Relaxed surfaces of CuScO3 (Pnma)

Miller indices refer to the conventional cell with roughly a = 5.3 Å, b = 7.3 Å, c = 5.0 Å. A slab's termination, or an adsorbate's site, needn't be the most stable one. Unless it was free, the lattice is the bulk crystal's, which may come from another functional.

A (100) slab (8 Cu, 24 O and 8 Sc atoms), relaxed in r2SCAN:
40
Lattice="4.9863 0 0 0 7.3347 0 0 0 24.9703" pbc="T T F"
O 1.784 3.773 7.63
O 1.768 7.136 7.693
O 4.379 5.475 8.126
Sc 2.354 1.808 8.292
Cu 0.079 3.739 8.495
Cu 0.065 7.21 8.525
O 0.419 1.82 8.638
Sc 2.435 5.436 8.678
O 3.491 3.149 9.547
O 3.461 0.515 9.558
O 0.968 4.227 10.137
O 0.84 6.974 10.271
Sc 4.784 1.79 10.72
O 3.158 5.517 10.799
Cu 2.493 3.717 11.132
Cu 2.473 7.319 11.155
O 1.802 1.863 11.375
Sc 0.104 5.518 11.61
O 3.991 0.522 12.222
O 4.023 3.18 12.173
O 1.498 4.19 12.748
O 1.53 6.847 12.798
Sc 2.597 1.851 13.361
O 4.295 5.53 13.596
Cu 0 0.05 13.838
Cu 4.966 3.652 13.815
O 0.664 1.849 14.171
Sc 2.291 5.457 14.25
O 3.333 3.307 14.699
O 3.461 0.559 14.833
O 0.968 4.182 15.412
O 0.998 6.817 15.423
Sc 4.928 1.769 16.292
O 2.912 5.487 16.332
Cu 2.558 3.542 16.445
Cu 2.572 0.072 16.475
Sc 4.847 5.475 16.678
O 1.885 1.808 16.844
O 4.277 0.106 17.341
O 4.261 3.469 17.277

A (111) slab (16 Cu, 48 O and 16 Sc atoms, net moment 0.4 μB), relaxed in r2SCAN with the first 31 atoms held:
80
Lattice="7.3078 0 0 3.4023 8.1906 0 0 0 27.7894" pbc="T T F"
O 5.721 4.69 11.731
Sc 6.013 7.318 11.694
Sc 9.471 7.224 11.883
O 4.469 0.408 12.106
O 3.656 2.995 12.152
Cu 3.906 4.946 12.346
Cu 7.559 4.946 12.346
O 4.155 6.897 12.541
O 7.248 1.293 12.587
Sc 5.648 2.668 12.81
Sc 1.798 2.574 12.999
O 9.398 5.202 12.962
O 6.884 6.456 13.428
O 2.318 0.685 13.811
O 7.248 3.676 13.771
Cu 0.503 0.04 13.979
Cu 4.157 0.04 13.979
O 9.398 7.585 14.146
O 4.469 4.593 14.186
O 4.832 1.814 14.529
O 2.318 3.068 14.995
Sc 2.611 5.695 14.959
Sc 6.069 5.602 15.147
O 7.562 1.373 15.416
O 4.469 6.977 15.371
Cu 4.157 3.324 15.611
Cu 7.811 3.324 15.611
O 8.06 5.275 15.805
O 7.248 7.861 15.851
Sc 2.246 1.045 16.075
Sc 5.703 0.952 16.263
O 5.815 1.633 6.851
O 4.141 7.538 7.62
Cu 6.649 2.992 7.738
O 4.953 3.776 7.74
Cu 4.329 2.058 7.798
Sc 6.259 0.068 8.164
O 4.053 0.208 8.166
O 9.323 6.1 8.386
O 7.757 1.803 8.63
Sc 2.053 0.456 8.71
O 7.263 4.435 8.665
O 3.003 2.461 8.95
Cu 3.832 6.279 8.926
Cu 7.514 6.435 8.962
Sc 1.833 4.105 9.51
O 5.636 6.586 9.555
Sc 5.49 4.315 9.801
O 10.139 8.074 10.147
O 3.535 5.009 10.236
O 5.63 2.357 10.502
Cu 7.445 1.608 10.635
Cu 3.856 1.652 10.665
O 2.084 0.863 10.769
O 7.905 6.202 10.896
O 8.228 3.381 11.175
O 5.991 3.616 16.13
O 3.515 4.783 16.656
O 3.898 2.049 16.96
O 9.599 7.196 17.023
O 1.339 2.752 17.35
Cu 4.172 6.513 17.256
Cu 7.797 6.598 17.251
O 6.046 5.928 17.497
O 1.439 0.09 17.839
O 6.235 1.363 18.284
Sc 2.935 3.854 18.432
Cu 0.81 1.724 18.795
Cu 4.527 1.607 18.994
O 3.502 5.866 18.968
O 7.78 7.904 18.997
Sc 9.835 7.617 19.145
Sc 6.169 4.731 19.228
O 4.694 3.382 19.291
O 8.346 4.511 19.311
O 2.764 1.834 19.543
Sc 5.768 7.861 19.718
O 7.734 3.362 19.826
O 0.496 0.468 20.19
O 6.048 6.143 20.467

A (210) slab (20 Cu, 60 O and 20 Sc atoms), relaxed in r2SCAN:
100
Lattice="4.9863 0 0 0 15.612 0 0 0 29.7265" pbc="T T F"
O 3.388 13.933 7.713
O 1.061 12.44 7.8
Sc 0.21 14.19 8.533
Cu 2.702 12.592 8.647
O 1.175 0.445 8.995
Sc 0.267 10.918 9.023
O 0.954 8.962 9.125
O 2.105 11.145 9.674
O 4.177 12.62 9.772
Cu 4.886 1.431 9.901
Cu 2.557 9.354 9.892
O 0.717 6.065 10.001
O 3.133 7.62 9.968
O 4.149 15.286 10.181
O 1.557 13.719 10.279
O 3.778 2.829 10.399
O 4.136 10.018 10.628
Sc 0.049 7.917 10.749
Cu 2.366 6.103 10.771
Sc 2.203 15.588 10.779
Sc 4.898 4.452 11.09
O 1.103 1.818 11.341
Cu 4.918 13.817 11.289
Sc 2.507 11.942 11.585
O 1.856 4.513 11.656
O 3.845 6.031 11.849
O 1.621 9.813 11.854
Cu 2.637 2.698 12.077
O 0.569 12.208 12.178
O 3.406 13.687 12.445
O 1.462 7.2 12.519
O 0.916 14.989 12.505
O 3.224 0.881 12.551
Cu 4.956 10.387 12.562
O 4.256 8.581 12.714
O 4.08 3.627 12.932
Sc 0.21 1.222 13.247
O 3.39 11.23 13.358
Sc 2.578 5.287 13.546
Cu 4.94 7.072 13.519
Sc 2.336 8.86 13.517
Cu 2.48 14.875 13.662
O 1.54 2.901 13.804
Sc 4.79 12.872 14.056
O 0.646 5.535 14.33
O 0.819 10.67 14.323
O 3.426 6.948 14.528
Cu 4.934 3.718 14.656
O 1.79 13.247 14.667
O 1.501 0.437 14.853
O 3.994 14.681 14.872
O 4.283 1.871 15.059
Cu 2.441 11.4 15.069
O 0.933 8.171 15.197
O 3.312 4.449 15.402
O 3.139 9.584 15.395
Sc 2.297 2.246 15.67
O 4.033 12.217 15.922
Cu 4.973 0.243 16.064
Sc 4.829 6.259 16.209
Cu 2.446 8.046 16.207
Sc 0.085 9.831 16.18
O 0.897 3.888 16.367
Sc 2.703 13.896 16.479
O 1.587 11.492 16.793
O 1.762 6.538 17.011
O 3.409 0.129 17.221
Cu 2.463 4.731 17.163
O 3.955 7.918 17.206
O 0.731 14.237 17.175
O 0.913 1.431 17.281
O 3.062 2.91 17.548
Cu 0.144 12.421 17.649
O 4.114 5.306 17.872
O 1.352 9.087 17.877
Sc 0.014 3.176 18.141
O 4.349 10.606 18.07
Cu 2.425 1.301 18.437
O 3.595 13.3 18.384
Sc 2.405 10.666 18.636
Sc 4.696 15.142 18.947
Sc 2.542 7.202 18.977
Cu 4.859 9.016 18.955
O 1.643 5.1 19.097
O 1.284 12.289 19.326
O 4.05 1.399 19.447
O 1.656 15.444 19.545
O 3.21 9.054 19.725
Cu 0.063 5.764 19.833
O 0.64 7.498 19.758
Cu 2.393 13.688 19.824
O 1.683 2.499 19.954
O 4.598 3.973 20.051
O 3.446 6.157 20.6
Sc 2.76 4.2 20.702
O 3.668 14.673 20.731
Cu 0.209 2.526 21.078
Sc 2.703 0.928 21.192
O 3.554 2.679 21.925
O 0.895 1.185 22.012

A (110) slab (12 Cu, 36 O and 12 Sc atoms), relaxed in r2SCAN:
60
Lattice="4.9863 0 0 0 9.0741 0 0 0 28.3259" pbc="T T F"
O 3.274 8.55 7.568
O 0.956 7.108 7.978
O 1.153 1.8 8.255
Sc 0.174 8.991 8.266
Cu 2.592 7.437 8.774
Cu 4.849 2.93 8.905
O 3.719 4.368 9.123
Sc 0.096 5.897 9.511
O 4.072 1.295 9.551
O 4.082 7.723 9.867
O 1.512 8.958 10.044
Sc 2.167 1.818 10.079
O 1.991 6.305 10.108
O 1.077 3.799 10.202
Cu 2.684 4.662 10.822
Cu 4.901 0.194 11.018
O 4.235 5.572 11.464
O 3.221 3.013 11.65
Sc 2.542 7.55 11.693
O 0.901 1.637 11.905
O 3.41 0.338 12.18
Sc 0.189 3.612 12.245
O 0.618 7.94 12.28
O 1.623 5.347 12.483
Cu 2.477 1.785 13.079
Cu 4.979 6.277 13.098
O 3.373 7.224 13.619
O 4.287 4.592 13.91
Sc 4.821 9.06 13.904
O 1.493 3.18 14.001
O 3.986 1.888 14.326
O 1.794 0.476 14.416
Sc 2.327 5.083 14.422
O 0.88 6.919 14.706
Cu 4.97 3.283 15.248
Cu 2.486 7.865 15.227
O 4.117 8.794 15.843
O 3.111 6.202 16.046
Sc 2.681 1.455 16.081
O 0.916 4.731 16.146
O 3.393 3.431 16.422
Sc 0.049 6.593 16.631
O 0.728 2.056 16.677
O 1.742 8.569 16.861
Cu 2.405 4.875 17.309
Cu 0.191 0.406 17.504
O 3.568 1.268 18.124
Sc 4.658 3.248 18.247
O 4.483 7.836 18.217
O 4.002 5.183 18.284
O 1.588 6.42 18.458
O 1.573 3.776 18.78
Sc 2.588 8.247 18.814
O 1.223 0.7 19.203
Cu 2.353 2.139 19.419
Cu 0.098 6.705 19.55
O 3.645 3.267 20.07
Sc 2.671 5.148 20.058
O 3.448 7.033 20.347
O 0.777 5.588 20.755

A (110) slab (12 Cu, 36 O and 12 Sc atoms), relaxed in r2SCAN:
60
Lattice="4.9863 0 0 0 9.0741 0 0 0 28.3259" pbc="T T F"
O 3.291 8.477 7.505
O 0.947 7.066 7.972
Sc 0.121 8.922 8.245
O 1.137 1.796 8.302
Cu 2.594 7.407 8.747
Cu 4.882 2.898 8.95
O 3.733 4.287 9.168
O 4.049 1.283 9.505
Sc 0.107 5.882 9.512
O 4.086 7.718 9.836
Sc 2.185 1.795 10.132
O 2 6.287 10.1
O 1.52 8.94 10.052
O 1.084 3.785 10.193
Cu 2.691 4.654 10.832
Cu 4.907 0.199 11.007
O 4.242 5.573 11.466
O 3.226 3.005 11.669
Sc 2.534 7.557 11.674
O 0.894 1.64 11.915
O 3.398 0.348 12.15
Sc 0.185 3.615 12.257
O 0.613 7.936 12.276
O 1.625 5.341 12.486
Cu 2.475 1.784 13.084
Cu 4.979 6.279 13.1
O 3.374 7.24 13.611
O 4.283 4.597 13.913
Sc 4.814 9.061 13.894
O 1.492 3.181 14.007
O 3.985 1.887 14.319
O 1.789 0.472 14.412
Sc 2.321 5.082 14.432
O 0.88 6.904 14.714
Cu 4.968 3.284 15.242
Cu 2.486 7.863 15.226
O 4.117 8.801 15.84
O 3.106 6.207 16.05
Sc 2.677 1.453 16.069
O 0.904 4.721 16.175
O 3.386 3.429 16.41
O 0.733 2.064 16.657
Sc 0.041 6.587 16.651
O 1.747 8.568 16.86
Cu 2.414 4.869 17.319
Cu 0.197 0.414 17.494
O 3.576 1.283 18.132
Sc 4.677 3.273 18.194
O 4.492 7.855 18.226
O 4.013 5.202 18.275
O 1.591 6.424 18.49
O 1.555 3.784 18.82
Sc 2.598 8.26 18.814
O 1.239 0.781 19.158
Cu 2.388 2.17 19.376
Cu 0.099 6.732 19.578
O 3.629 3.271 20.025
Sc 2.612 5.219 20.081
O 3.438 7.074 20.354
O 0.794 5.661 20.82

A (111) slab (32 Cu, 96 O and 32 Sc atoms, net moment 4 μB), relaxed in r2SCAN:
160
Lattice="7.3078 0 0 -0.5033 16.3812 0 0 0 27.9573" pbc="T T F"
O 5.907 1.723 6.929
O 1.866 10.056 7.511
O 0.245 15.816 7.573
Cu 6.636 3.119 7.845
O 4.929 3.803 7.784
O 3.911 7.653 7.773
Cu 4.383 2.079 7.864
Sc 5.703 16.334 7.993
O 3.995 0.22 8.072
O 0.232 12.711 8.086
Sc 2.004 8.357 8.294
O 5.23 14.385 8.277
O 1.855 6.066 8.432
O 0.729 2.235 8.629
O 3.263 12.893 8.565
Sc 2.014 0.539 8.702
Sc 1.854 11.486 8.73
O 6.888 11.682 8.73
Cu 3.42 14.681 8.654
O 7.082 4.558 8.879
O -0.008 8.367 8.932
Sc 5.249 8.692 8.879
Cu -0.023 6.442 9.016
Cu 3.623 6.359 9.032
O 4.306 10.484 9.035
Cu -0.044 14.487 8.984
O 3.169 2.496 9.119
Sc 1.721 4.075 9.485
O 1.777 14.974 9.472
O 5.413 6.559 9.646
Sc 4.963 12.514 9.601
Sc 5.267 4.3 9.93
O 6.322 16.351 9.938
O 2.908 8.163 10.183
O 3.381 5.052 10.311
O 5.62 2.365 10.547
O 6.572 13.639 10.521
Cu 0.178 1.662 10.59
O 1.767 10.51 10.567
Cu 3.843 1.594 10.703
Cu 0.019 9.785 10.738
O 2.077 0.861 10.803
Cu 3.626 9.873 10.766
O 5.529 9.103 10.924
O 4.018 14.286 10.887
O 0.555 6.268 11.031
O 0.93 3.401 11.216
O 4.266 11.613 11.344
Sc 2.179 15.267 11.575
O 1.852 12.97 11.739
Sc 5.629 15.353 11.676
Sc 6.054 7.243 11.776
O 5.753 4.724 11.859
O 4.431 0.295 11.967
Sc 2.158 7.324 11.951
O -0.272 11.187 12.051
O 3.636 3.064 12.243
O 0.508 8.603 12.208
Cu 0.022 13.121 12.231
Cu 0.309 4.96 12.398
Cu 3.898 4.967 12.417
Cu 3.673 13.132 12.39
O 0.272 15.05 12.448
O 7.213 1.214 12.471
O 4.157 6.916 12.544
O 3.305 9.519 12.648
Sc 5.656 2.634 12.747
Sc 1.73 10.976 12.804
Sc 1.812 2.502 12.969
O 2.11 5.281 12.966
O 5.533 13.254 12.953
Sc 5.208 10.83 13.068
O 2.987 14.625 13.437
O 6.888 6.485 13.528
O 0.006 3.578 13.695
O 2.314 0.653 13.785
O 5.709 8.949 13.937
O 3.305 11.941 13.862
Cu 0.002 16.36 13.897
Cu 3.665 16.378 13.874
O 5.505 15.702 14.02
Cu 0.24 8.273 14.083
Cu 3.904 8.291 14.06
O 0.6 12.71 14.095
O 2.095 7.617 14.173
O 4.403 4.691 14.262
O 4.829 1.784 14.429
O 0.918 10.026 14.52
Sc 6.005 13.82 14.889
O 2.299 2.989 14.991
Sc 2.597 5.767 14.989
O 5.681 11.397 15.005
Sc 6.061 5.636 15.21
Sc 2.175 13.675 15.153
O 0.6 15.132 15.309
O 0.252 1.354 15.413
Cu 0.51 3.303 15.54
O 4.504 7.056 15.487
O 3.633 9.601 15.509
Cu 4.099 3.31 15.559
Cu 0.233 11.519 15.568
O 0.773 5.206 15.714
Cu 3.884 11.53 15.726
O 3.397 16.047 15.749
O 4.178 13.464 15.906
Sc 2.25 0.946 16.007
O -0.022 7.975 15.99
O 5.963 3.546 16.098
Sc 5.662 1.027 16.181
O 2.053 11.681 16.218
Sc 5.584 9.298 16.281
Sc 1.726 9.383 16.382
O -0.361 13.038 16.613
O 3.479 4.869 16.741
O 3.854 2.002 16.927
O 5.684 15.548 17.033
O -0.112 10.365 17.07
O 2.332 7.409 17.154
Cu 0.279 14.778 17.192
Cu 3.887 14.866 17.219
Cu 0.565 6.676 17.254
O 6.097 5.905 17.411
Cu 4.231 6.608 17.367
O 4.642 11.012 17.437
O 2.139 14.141 17.39
O 1.028 3.217 17.646
O 1.501 0.107 17.774
Sc 6.45 3.97 18.027
O 4.892 8.299 18.019
O 6.304 1.711 18.312
Sc 6.251 12.137 18.357
Sc 2.688 4.195 18.472
O 2.129 9.677 18.486
O 1.24 5.773 18.839
Cu 4.432 1.828 18.941
Cu 0.786 1.91 18.925
O -0.4 14.167 18.922
Cu 3.949 10.164 18.973
O 3.913 16.283 19.025
O 4.635 3.712 19.078
Sc 5.964 15.959 19.078
O 4.325 12.969 19.227
Sc 2.052 13.164 19.227
O 3.68 6.035 19.329
Sc 2.395 7.731 19.256
Cu 0.485 9.969 19.304
O 0.642 11.758 19.392
O 2.554 2.204 19.525
O 5.983 10.266 19.681
Sc 1.902 16.294 19.663
O 0.414 8.05 19.886
O 3.674 11.94 19.872
Sc 5.51 8.317 19.964
Cu 5.08 5.15 20.112
Cu 0.025 6.191 20.093
O 0.498 0.617 20.185
O 6.787 4.467 20.173
O 3.661 8.834 20.384
O 2.039 14.595 20.446
O 5.81 6.546 21.028
